Relaxed crystal structures

Dy2Si9B36C (Cm), relaxed in r2SCAN:
{"group": "Cm", "cell": {"a": 12.472, "b": 10.095, "c": 7.989, "beta": 105.43}, "sites": [["Dy", "4b", 0.0001, 0.2493, 0.0008], ["Si", "2a", 0.0128, 0, 0.8371], ["Si", "2a", 0.1772, 0, 0.074], ["Si", "2a", 0.3187, 0, 0.9293], ["Si", "2a", 0.4862, 0, 0.1598], ["Si", "2a", 0.7949, 0, 0.4571], ["Si", "4b", 0.2115, 0.1946, 0.2461], ["Si", "4b", 0.2895, 0.1934, 0.7548], ["B", "2a", 0.6243, 0, 0.0553], ["B", "2a", 0.7323, 0, 0.7744], ["B", "2a", 0.7557, 0, 0.2047], ["B", "2a", 0.8715, 0, 0.935], ["B", "4b", 0.0145, 0.1571, 0.6761], ["B", "4b", 0.038, 0.0866, 0.4806], ["B", "4b", 0.0535, 0.3251, 0.7003], ["B", "4b", 0.0925, 0.2209, 0.3775], ["B", "4b", 0.1029, 0.3709, 0.5176], ["B", "4b", 0.1323, 0.2068, 0.6071], ["B", "4b", 0.1391, 0.4099, 0.8715], ["B", "4b", 0.2144, 0.3552, 0.0811], ["B", "4b", 0.2828, 0.3566, 0.9099], ["B", "4b", 0.3575, 0.4099, 0.1255], ["B", "4b", 0.3701, 0.1996, 0.3946], ["B", "4b", 0.4015, 0.3546, 0.4946], ["B", "4b", 0.4103, 0.214, 0.6267], ["B", "4b", 0.4466, 0.3216, 0.3035], ["B", "4b", 0.4625, 0.0837, 0.5235], ["B", "4b", 0.4895, 0.1515, 0.3287], ["C", "2a", 0.683, 0, 0.5657]]}

ScB13C (Ima2), relaxed in r2SCAN:
{"group": "Ima2", "cell": {"a": 5.662, "b": 8.015, "c": 10.024}, "sites": [["Sc", "4b", 0.25, 0.1297, 0.25], ["B", "4b", 0.25, 0.7731, 0.158], ["B", "4b", 0.25, 0.7784, 0.3241], ["B", "4b", 0.25, 0.568, 0.0857], ["B", "4b", 0.25, 0.5776, 0.3969], ["B", "8c", 0.5089, 0.6973, 0.0738], ["B", "8c", 0.5043, 0.7046, 0.4068], ["B", "8c", 0.4116, 0.9089, 0.0517], ["B", "8c", 0.4097, 0.9121, 0.4296], ["B", "4b", 0.25, 0.3864, 0.3228], ["C", "4b", 0.25, 0.3778, 0.1453]]}

LiMgB13C (Ima2), relaxed in r2SCAN:
{"group": "Ima2", "cell": {"a": 5.778, "b": 8.007, "c": 10.123}, "sites": [["Mg", "4b", 0.25, 0.114, 0.25], ["Li", "4a", 0, 0, 0.7493], ["B", "4b", 0.25, 0.7694, 0.1654], ["B", "4b", 0.25, 0.774, 0.3314], ["B", "4b", 0.25, 0.5673, 0.0845], ["B", "4b", 0.25, 0.5747, 0.4109], ["B", "8c", 0.5077, 0.6985, 0.0777], ["B", "8c", 0.5008, 0.7051, 0.416], ["B", "8c", 0.4094, 0.9095, 0.0622], ["B", "8c", 0.4075, 0.9137, 0.4333], ["B", "4b", 0.25, 0.3718, 0.3446], ["C", "4b", 0.25, 0.3734, 0.1465]]}

Li2SiB12C (Ima2), relaxed in r2SCAN:
{"group": "Ima2", "cell": {"a": 5.964, "b": 8.186, "c": 10.393}, "sites": [["Li", "4b", 0.25, 0.062, 0.2388], ["Li", "4a", 0, 0, 0.73], ["B", "4b", 0.25, 0.775, 0.1703], ["B", "4b", 0.25, 0.7868, 0.3367], ["B", "4b", 0.25, 0.5685, 0.0886], ["B", "4b", 0.25, 0.5901, 0.415], ["B", "8c", 0.5041, 0.6994, 0.0824], ["B", "8c", 0.4811, 0.7173, 0.4255], ["B", "8c", 0.4092, 0.9089, 0.0621], ["B", "8c", 0.4045, 0.92, 0.4424], ["Si", "4b", 0.25, 0.3607, 0.3438], ["C", "4b", 0.25, 0.3709, 0.1459]]}

MgB12C2 (C2/c), relaxed in r2SCAN:
{"group": "C2/c", "cell": {"a": 7.243, "b": 8.759, "c": 7.239, "beta": 105.33}, "sites": [["Mg", "4e", 0, 0.1672, 0.25], ["B", "8f", 0.0752, 0.2529, 0.9786], ["B", "8f", 0.103, 0.083, 0.8523], ["B", "8f", 0.1026, 0.4239, 0.8534], ["B", "8f", 0.1303, 0.3611, 0.6202], ["B", "8f", 0.1312, 0.1442, 0.6184], ["B", "8f", 0.2283, 0.2504, 0.8254], ["C", "8f", 0.2471, 0.0407, 0.4977]]}

LiB6C (Immm), relaxed in r2SCAN:
{"group": "Immm", "cell": {"a": 4.381, "b": 9.016, "c": 5.64}, "sites": [["Li", "4g", 0, 0.3762, 0], ["B", "8m", 0.3049, 0, 0.1607], ["B", "8l", 0, 0.1079, 0.2653], ["B", "8n", 0.2087, 0.1632, 0], ["C", "4h", 0, 0.2142, 0.5]]}

LiB6C (Cmce), relaxed in r2SCAN:
{"group": "Cmce", "cell": {"a": 5.649, "b": 9.886, "c": 7.863}, "sites": [["Li", "8f", 0, 0.1813, 0.3456], ["B", "8f", 0, 0.1757, 0.0499], ["B", "8f", 0, 0.1038, 0.8221], ["B", "16g", 0.2561, 0.0885, 0.9542], ["B", "16g", 0.1614, 0.052, 0.162], ["C", "8f", 0, 0.1621, 0.6138]]}

Ti16B31C (P-6m2), relaxed in r2SCAN:
{"group": "P-6m2", "cell": {"a": 6.033, "c": 12.9}, "sites": [["C", "1a", 0, 0, 0], ["B", "3j", 0.5007, 0.4993, 0], ["B", "3j", 0.1637, 0.8363, 0], ["B", "1e", "2/3", "1/3", 0], ["B", "2g", 0, 0, 0.2507], ["B", "6n", 0.5001, 0.4999, 0.2501], ["B", "6n", 0.1666, 0.8334, 0.2501], ["B", "2i", "2/3", "1/3", 0.2505], ["B", "1b", 0, 0, 0.5], ["B", "3k", 0.5, 0.5, 0.5], ["B", "3k", 0.1667, 0.8333, 0.5], ["B", "1f", "2/3", "1/3", 0.5], ["Ti", "2h", "1/3", "2/3", 0.1249], ["Ti", "6n", 0.8334, 0.1666, 0.1253], ["Ti", "2h", "1/3", "2/3", 0.3749], ["Ti", "6n", 0.8333, 0.1667, 0.3749]]}

Li4B4C4H (Cm), relaxed in r2SCAN:
{"group": "Cm", "cell": {"a": 9.534, "b": 5.532, "c": 7.184, "beta": 90.68}, "sites": [["Li", "2a", 0, 0, 0], ["Li", "2a", 0.0014, 0, 0.5063], ["Li", "2a", 0.4948, 0, 0.011], ["Li", "2a", 0.5051, 0, 0.5034], ["Li", "4b", 0.2579, 0.2306, 0.4925], ["Li", "4b", 0.2631, 0.2373, 0.0065], ["B", "2a", 0.1734, 0, 0.2511], ["B", "2a", 0.339, 0, 0.7579], ["B", "2a", 0.6751, 0, 0.2507], ["B", "2a", 0.8328, 0, 0.7296], ["B", "4b", 0.0833, 0.2455, 0.7619], ["B", "4b", 0.425, 0.2512, 0.2508], ["C", "2a", 0.1705, 0, 0.7514], ["C", "2a", 0.3413, 0, 0.2526], ["C", "2a", 0.6675, 0, 0.7966], ["C", "2a", 0.8422, 0, 0.2408], ["C", "4b", 0.0916, 0.25, 0.2546], ["C", "4b", 0.4219, 0.2469, 0.7599], ["H", "2a", 0.6693, 0, 0.9518], ["H", "2a", 0.8103, 0, 0.5605]]}

LiBC (P4/mbm), relaxed in r2SCAN:
{"group": "P4/mbm", "cell": {"a": 5.369, "c": 3.718}, "sites": [["Li", "2a", 0, 0, 0], ["Li", "2d", 0, 0.5, 0], ["B", "4h", 0.3543, 0.8543, 0.5], ["C", "4h", 0.1547, 0.6547, 0.5]]}
